Relaxed structures from a DFT study of SiI4 adsorbed on Ni/Si-terminated NiSi(111)

They can include metastable forms and reference structures, such as a clean host or a free molecule. Learned potentials proposed many of the starting structures, and made any amorphous part.

A slab (I4Ni42Si49), relaxed in rev-vdW-DF2 with the first 51 atoms held:
95
Lattice="12.2077 0 0 -3.6401 9.4845 0 0 0 27.5" pbc="T T F"
Si 10.925 0.632 6
Si 5.643 3.794 6
Si 0.36 6.955 6
Ni 10.224 2.833 6.214
Ni 4.942 5.995 6.214
Ni -0.341 9.156 6.214
Si 5.426 0.475 6.349
Si 0.144 3.637 6.349
Si 7.069 6.798 6.349
Si 1.746 1.488 6.425
Si 8.671 4.65 6.425
Si 3.389 7.811 6.425
Ni 3.874 2.291 6.56
Ni -1.409 5.453 6.56
Ni 5.516 8.614 6.56
Si 8.455 1.331 6.774
Si 3.172 4.492 6.774
Si -2.11 7.654 6.774
Ni 6.365 2.25 7.511
Ni 1.083 5.412 7.511
Ni 8.008 8.573 7.511
Ni -0.119 1.743 7.78
Ni 6.806 4.905 7.78
Ni 1.523 8.066 7.78
Si 9.998 2.662 8.517
Si 4.716 5.824 8.517
Si -0.567 8.985 8.517
Ni 2.372 1.702 8.731
Ni 9.297 4.863 8.731
Ni 4.015 8.025 8.731
Si 6.102 0.357 8.942
Si 4.499 2.505 8.866
Si 0.82 3.518 8.942
Si -0.783 5.667 8.866
Si 7.745 6.68 8.942
Si 6.142 8.828 8.866
Ni 8.229 1.16 9.077
Ni 2.947 4.321 9.077
Ni -2.336 7.483 9.077
Si 0.603 0.2 9.291
Si 7.528 3.361 9.291
Si 2.246 6.522 9.291
Ni 10.721 1.119 10.028
Ni 5.438 4.28 10.028
Ni 0.156 7.441 10.028
Ni 4.236 0.612 10.296
Ni -1.046 3.773 10.296
Ni 5.879 6.934 10.296
Si 2.147 1.531 11.033
Si 9.072 4.692 11.033
Si 3.789 7.854 11.033
Ni 6.722 0.561 11.22
Ni 1.428 3.735 11.272
Ni 8.323 6.881 11.331
Si 8.864 1.35 11.4
Si 3.58 4.524 11.416
Si -0.109 5.555 11.444
Si -1.714 7.668 11.411
Si 6.809 8.714 11.438
Si 5.163 2.365 11.463
Ni 7.305 3.145 11.544
Ni 0.384 0.002 11.571
Ni 2.034 6.33 11.58
Si -0.304 2.213 11.765
Si 1.327 8.546 11.787
Si 6.585 5.349 11.87
Ni 9.761 3.124 12.549
Ni -0.794 9.452 12.546
Ni 4.483 6.31 12.627
Ni 3.285 2.591 12.841
Ni -2.009 5.782 12.8
Ni 4.926 8.963 12.777
Si 6.559 0.272 13.621
Ni 5.716 2.495 13.676
Si 1.275 3.41 13.67
Ni 0.457 5.676 13.662
Ni 7.383 8.822 13.661
Si 8.217 6.618 13.823
Si 0.943 0.032 13.927
Si 7.839 3.2 13.879
Si 9.498 1.207 14.024
Ni -0.507 1.841 13.95
Si 4.177 4.372 13.972
Si 2.567 6.402 13.965
Si -1.061 7.539 14.03
Ni 1.13 8.186 13.975
Si -1.082 4.093 14.126
Ni 6.377 5.061 14.14
Si 4.19 0.897 14.256
Si 5.714 7.394 14.288
Si 8.611 6.251 16.184
I 4.756 8.077 16.564
I 10.437 4.348 16.7
I 6.567 4.779 16.85
I 9.017 7.997 17.923

A slab (I4Ni42Si49), relaxed in rev-vdW-DF2 with the first 51 atoms held:
95
Lattice="12.2077 0 0 -3.6401 9.4845 0 0 0 27.5" pbc="T T F"
Si 10.925 0.632 6
Si 5.643 3.794 6
Si 0.36 6.955 6
Ni 10.224 2.833 6.214
Ni 4.942 5.995 6.214
Ni -0.341 9.156 6.214
Si 5.426 0.475 6.349
Si 0.144 3.637 6.349
Si 7.069 6.798 6.349
Si 1.746 1.488 6.425
Si 8.671 4.65 6.425
Si 3.389 7.811 6.425
Ni 3.874 2.291 6.56
Ni -1.409 5.453 6.56
Ni 5.516 8.614 6.56
Si 8.455 1.331 6.774
Si 3.172 4.492 6.774
Si -2.11 7.654 6.774
Ni 6.365 2.25 7.511
Ni 1.083 5.412 7.511
Ni 8.008 8.573 7.511
Ni -0.119 1.743 7.78
Ni 6.806 4.905 7.78
Ni 1.523 8.066 7.78
Si 9.998 2.662 8.517
Si 4.716 5.824 8.517
Si -0.567 8.985 8.517
Ni 2.372 1.702 8.731
Ni 9.297 4.863 8.731
Ni 4.015 8.025 8.731
Si 6.102 0.357 8.942
Si 4.499 2.505 8.866
Si 0.82 3.518 8.942
Si -0.783 5.667 8.866
Si 7.745 6.68 8.942
Si 6.142 8.828 8.866
Ni 8.229 1.16 9.077
Ni 2.947 4.321 9.077
Ni -2.336 7.483 9.077
Si 0.603 0.2 9.291
Si 7.528 3.361 9.291
Si 2.246 6.522 9.291
Ni 10.721 1.119 10.028
Ni 5.438 4.28 10.028
Ni 0.156 7.441 10.028
Ni 4.236 0.612 10.296
Ni -1.046 3.773 10.296
Ni 5.879 6.934 10.296
Si 2.147 1.531 11.033
Si 9.072 4.692 11.033
Si 3.789 7.854 11.033
Ni 6.725 0.555 11.222
Ni 1.443 3.717 11.226
Ni 8.355 6.89 11.255
Si 8.86 1.354 11.406
Si 3.577 4.5 11.42
Si -1.706 7.662 11.417
Si 5.17 2.365 11.488
Si -0.106 5.523 11.495
Si 6.813 8.707 11.457
Ni 0.383 0.007 11.579
Ni 7.306 3.162 11.572
Ni 2.026 6.333 11.582
Si -0.316 2.23 11.794
Si 6.615 5.378 11.777
Si 1.325 8.549 11.8
Ni 9.773 3.14 12.546
Ni -0.797 9.457 12.537
Ni 4.465 6.292 12.56
Ni 4.93 8.948 12.823
Ni 3.284 2.605 12.856
Ni -1.987 5.768 12.86
Si 6.56 0.289 13.623
Si 1.272 3.466 13.632
Ni 5.729 2.517 13.713
Ni 0.437 5.689 13.729
Si 8.211 6.58 13.66
Ni 7.377 8.828 13.689
Si 0.943 0.039 13.939
Si 7.864 3.203 13.931
Si 9.508 1.234 14.011
Ni -0.49 1.861 13.983
Si 4.211 4.376 14.03
Ni 6.416 5.014 13.963
Si 2.573 6.364 13.97
Si -1.065 7.565 14.039
Ni 1.143 8.187 13.995
Si 5.837 7.242 14.146
Si 4.198 0.905 14.241
Si -1.091 4.068 14.273
I 4.325 7.419 16.695
I 8.107 5.959 17.403
I 11.011 0.425 17.722
Si 6.457 7.659 18.091
I 5.784 7.323 20.431

A slab (I4Ni42Si49), relaxed in rev-vdW-DF2 with the first 51 atoms held:
95
Lattice="12.2077 0 0 -3.6401 9.4845 0 0 0 27.5" pbc="T T F"
Si 10.925 0.632 6
Si 5.643 3.794 6
Si 0.36 6.955 6
Ni 10.224 2.833 6.214
Ni 4.942 5.995 6.214
Ni -0.341 9.156 6.214
Si 5.426 0.475 6.349
Si 0.144 3.637 6.349
Si 7.069 6.798 6.349
Si 1.746 1.488 6.425
Si 8.671 4.65 6.425
Si 3.389 7.811 6.425
Ni 3.874 2.291 6.56
Ni -1.409 5.453 6.56
Ni 5.516 8.614 6.56
Si 8.455 1.331 6.774
Si 3.172 4.492 6.774
Si -2.11 7.654 6.774
Ni 6.365 2.25 7.511
Ni 1.083 5.412 7.511
Ni 8.008 8.573 7.511
Ni -0.119 1.743 7.78
Ni 6.806 4.905 7.78
Ni 1.523 8.066 7.78
Si 9.998 2.662 8.517
Si 4.716 5.824 8.517
Si -0.567 8.985 8.517
Ni 2.372 1.702 8.731
Ni 9.297 4.863 8.731
Ni 4.015 8.025 8.731
Si 6.102 0.357 8.942
Si 4.499 2.505 8.866
Si 0.82 3.518 8.942
Si -0.783 5.667 8.866
Si 7.745 6.68 8.942
Si 6.142 8.828 8.866
Ni 8.229 1.16 9.077
Ni 2.947 4.321 9.077
Ni -2.336 7.483 9.077
Si 0.603 0.2 9.291
Si 7.528 3.361 9.291
Si 2.246 6.522 9.291
Ni 10.721 1.119 10.028
Ni 5.438 4.28 10.028
Ni 0.156 7.441 10.028
Ni 4.236 0.612 10.296
Ni -1.046 3.773 10.296
Ni 5.879 6.934 10.296
Si 2.147 1.531 11.033
Si 9.072 4.692 11.033
Si 3.789 7.854 11.033
Ni 6.725 0.555 11.228
Ni 1.432 3.724 11.25
Ni 8.368 6.878 11.22
Si 8.861 1.34 11.421
Si 3.576 4.501 11.416
Si -1.703 7.674 11.407
Si 5.173 2.362 11.492
Si -0.111 5.541 11.464
Si 6.812 8.688 11.486
Ni 7.305 3.169 11.574
Ni 2.025 6.329 11.578
Ni -3.26 9.483 11.566
Si -0.314 2.217 11.794
Si 6.608 5.388 11.8
Si 1.326 8.551 11.796
Ni 4.487 6.297 12.537
Ni -0.796 9.463 12.543
Ni 9.75 3.136 12.558
Ni -1.996 5.791 12.826
Ni 3.294 2.609 12.861
Ni 4.927 8.93 12.855
Si 6.557 0.3 13.634
Si 8.202 6.62 13.621
Ni 5.715 2.527 13.725
Si 1.283 3.432 13.652
Ni 0.448 5.677 13.697
Ni 7.367 8.846 13.714
Si 0.934 0.043 13.918
Si 7.85 3.191 13.949
Si 2.588 6.37 13.935
Si 9.49 1.222 14.035
Ni -0.51 1.869 13.994
Si 4.218 4.407 14.038
Ni 6.429 5.026 13.996
Si -1.06 7.563 14.024
Ni 1.15 8.187 13.987
Si -1.097 4.091 14.16
Si 5.839 7.23 14.244
Si 4.194 0.904 14.256
I 9.353 4.383 16.707
I 0.297 1.984 17.556
I 0.752 5.975 17.634
Si -0.778 4.121 18.14
I -1.479 4.141 20.493

A slab (I4Ni42Si49), relaxed in rev-vdW-DF2 with the first 51 atoms held:
95
Lattice="12.2077 0 0 -3.6401 9.4845 0 0 0 27.5" pbc="T T F"
Si 10.925 0.632 6
Si 5.643 3.794 6
Si 0.36 6.955 6
Ni 10.224 2.833 6.214
Ni 4.942 5.995 6.214
Ni -0.341 9.156 6.214
Si 5.426 0.475 6.349
Si 0.144 3.637 6.349
Si 7.069 6.798 6.349
Si 1.746 1.488 6.425
Si 8.671 4.65 6.425
Si 3.389 7.811 6.425
Ni 3.874 2.291 6.56
Ni -1.409 5.453 6.56
Ni 5.516 8.614 6.56
Si 8.455 1.331 6.774
Si 3.172 4.492 6.774
Si -2.11 7.654 6.774
Ni 6.365 2.25 7.511
Ni 1.083 5.412 7.511
Ni 8.008 8.573 7.511
Ni -0.119 1.743 7.78
Ni 6.806 4.905 7.78
Ni 1.523 8.066 7.78
Si 9.998 2.662 8.517
Si 4.716 5.824 8.517
Si -0.567 8.985 8.517
Ni 2.372 1.702 8.731
Ni 9.297 4.863 8.731
Ni 4.015 8.025 8.731
Si 6.102 0.357 8.942
Si 4.499 2.505 8.866
Si 0.82 3.518 8.942
Si -0.783 5.667 8.866
Si 7.745 6.68 8.942
Si 6.142 8.828 8.866
Ni 8.229 1.16 9.077
Ni 2.947 4.321 9.077
Ni -2.336 7.483 9.077
Si 0.603 0.2 9.291
Si 7.528 3.361 9.291
Si 2.246 6.522 9.291
Ni 10.721 1.119 10.028
Ni 5.438 4.28 10.028
Ni 0.156 7.441 10.028
Ni 4.236 0.612 10.296
Ni -1.046 3.773 10.296
Ni 5.879 6.934 10.296
Si 2.147 1.531 11.033
Si 9.072 4.692 11.033
Si 3.789 7.854 11.033
Ni 6.724 0.554 11.229
Ni 8.367 6.878 11.227
Ni 1.43 3.726 11.254
Si 8.861 1.337 11.422
Si 3.577 4.5 11.419
Si -1.704 7.674 11.41
Si 5.174 2.363 11.491
Si -0.111 5.545 11.451
Si 6.81 8.688 11.485
Ni 7.307 3.167 11.576
Ni 2.028 6.328 11.573
Ni -3.26 9.483 11.569
Si -0.311 2.216 11.78
Si 6.608 5.385 11.801
Si 1.326 8.549 11.796
Ni 4.49 6.296 12.537
Ni -0.796 9.46 12.546
Ni 9.752 3.132 12.556
Ni -1.993 5.788 12.825
Ni 3.296 2.609 12.861
Ni 4.928 8.929 12.86
Si 6.557 0.294 13.636
Si 8.204 6.609 13.631
Ni 5.718 2.522 13.725
Si 1.287 3.408 13.664
Ni 0.46 5.672 13.672
Ni 7.37 8.835 13.71
Si 0.937 0.035 13.925
Si 2.592 6.373 13.928
Si 9.494 1.224 14.034
Ni -0.506 1.851 13.973
Si 7.851 3.19 13.953
Si 4.219 4.405 14.046
Ni 6.431 5.022 13.998
Si -1.055 7.552 14.033
Ni 1.149 8.181 13.988
Si -1.071 4.079 14.135
Si 4.197 0.901 14.25
Si 5.841 7.225 14.246
I 9.77 4.475 16.764
I 1.641 4.318 17.261
I 11.598 1.025 17.791
Si -0.515 3.459 18.084
I -0.894 4.091 20.425

A slab (I4Ni42Si49), relaxed in rev-vdW-DF2 with the first 51 atoms held:
95
Lattice="12.2077 0 0 -3.6401 9.4845 0 0 0 27.5" pbc="T T F"
Si 10.925 0.632 6
Si 5.643 3.794 6
Si 0.36 6.955 6
Ni 10.224 2.833 6.214
Ni 4.942 5.995 6.214
Ni -0.341 9.156 6.214
Si 5.426 0.475 6.349
Si 0.144 3.637 6.349
Si 7.069 6.798 6.349
Si 1.746 1.488 6.425
Si 8.671 4.65 6.425
Si 3.389 7.811 6.425
Ni 3.874 2.291 6.56
Ni -1.409 5.453 6.56
Ni 5.516 8.614 6.56
Si 8.455 1.331 6.774
Si 3.172 4.492 6.774
Si -2.11 7.654 6.774
Ni 6.365 2.25 7.511
Ni 1.083 5.412 7.511
Ni 8.008 8.573 7.511
Ni -0.119 1.743 7.78
Ni 6.806 4.905 7.78
Ni 1.523 8.066 7.78
Si 9.998 2.662 8.517
Si 4.716 5.824 8.517
Si -0.567 8.985 8.517
Ni 2.372 1.702 8.731
Ni 9.297 4.863 8.731
Ni 4.015 8.025 8.731
Si 6.102 0.357 8.942
Si 4.499 2.505 8.866
Si 0.82 3.518 8.942
Si -0.783 5.667 8.866
Si 7.745 6.68 8.942
Si 6.142 8.828 8.866
Ni 8.229 1.16 9.077
Ni 2.947 4.321 9.077
Ni -2.336 7.483 9.077
Si 0.603 0.2 9.291
Si 7.528 3.361 9.291
Si 2.246 6.522 9.291
Ni 10.721 1.119 10.028
Ni 5.438 4.28 10.028
Ni 0.156 7.441 10.028
Ni 4.236 0.612 10.296
Ni -1.046 3.773 10.296
Ni 5.879 6.934 10.296
Si 2.147 1.531 11.033
Si 9.072 4.692 11.033
Si 3.789 7.854 11.033
Ni 1.451 3.728 11.232
Ni 6.712 0.569 11.264
Ni 8.34 6.892 11.277
Si 8.861 1.356 11.412
Si 5.17 2.393 11.434
Si 3.581 4.55 11.402
Si -1.715 7.658 11.408
Si 6.814 8.716 11.448
Si -0.1 5.518 11.499
Ni 0.389 0.015 11.585
Ni 7.312 3.17 11.579
Ni 2.03 6.343 11.589
Si -0.308 2.235 11.793
Si 6.587 5.383 11.782
Si 1.325 8.549 11.765
Ni 9.783 3.14 12.547
Ni -0.806 9.449 12.556
Ni 4.394 6.299 12.73
Ni 3.285 2.615 12.809
Ni -1.992 5.748 12.847
Ni 4.931 8.948 12.82
Ni 5.768 2.486 13.649
Si 1.3 3.505 13.638
Si 6.548 0.239 13.657
Si 8.202 6.565 13.678
Ni 7.401 8.846 13.663
Ni 0.416 5.698 13.761
Si 7.884 3.205 13.937
Ni 1.084 8.205 13.936
Si 0.953 0.061 13.956
Si 9.532 1.226 14.02
Ni -0.472 1.871 13.985
Si 4.257 4.287 13.975
Ni 6.429 5.01 13.964
Si -1.121 7.545 13.998
Si 2.512 6.424 14.105
Si 4.169 0.97 14.16
Si 5.873 7.285 14.179
Si -1.087 4.059 14.277
Si 2.992 6.389 16.478
I 3.604 0.493 16.569
I 5.17 7.852 16.774
I 3.776 4.082 17.099
I 1.528 6.968 18.4
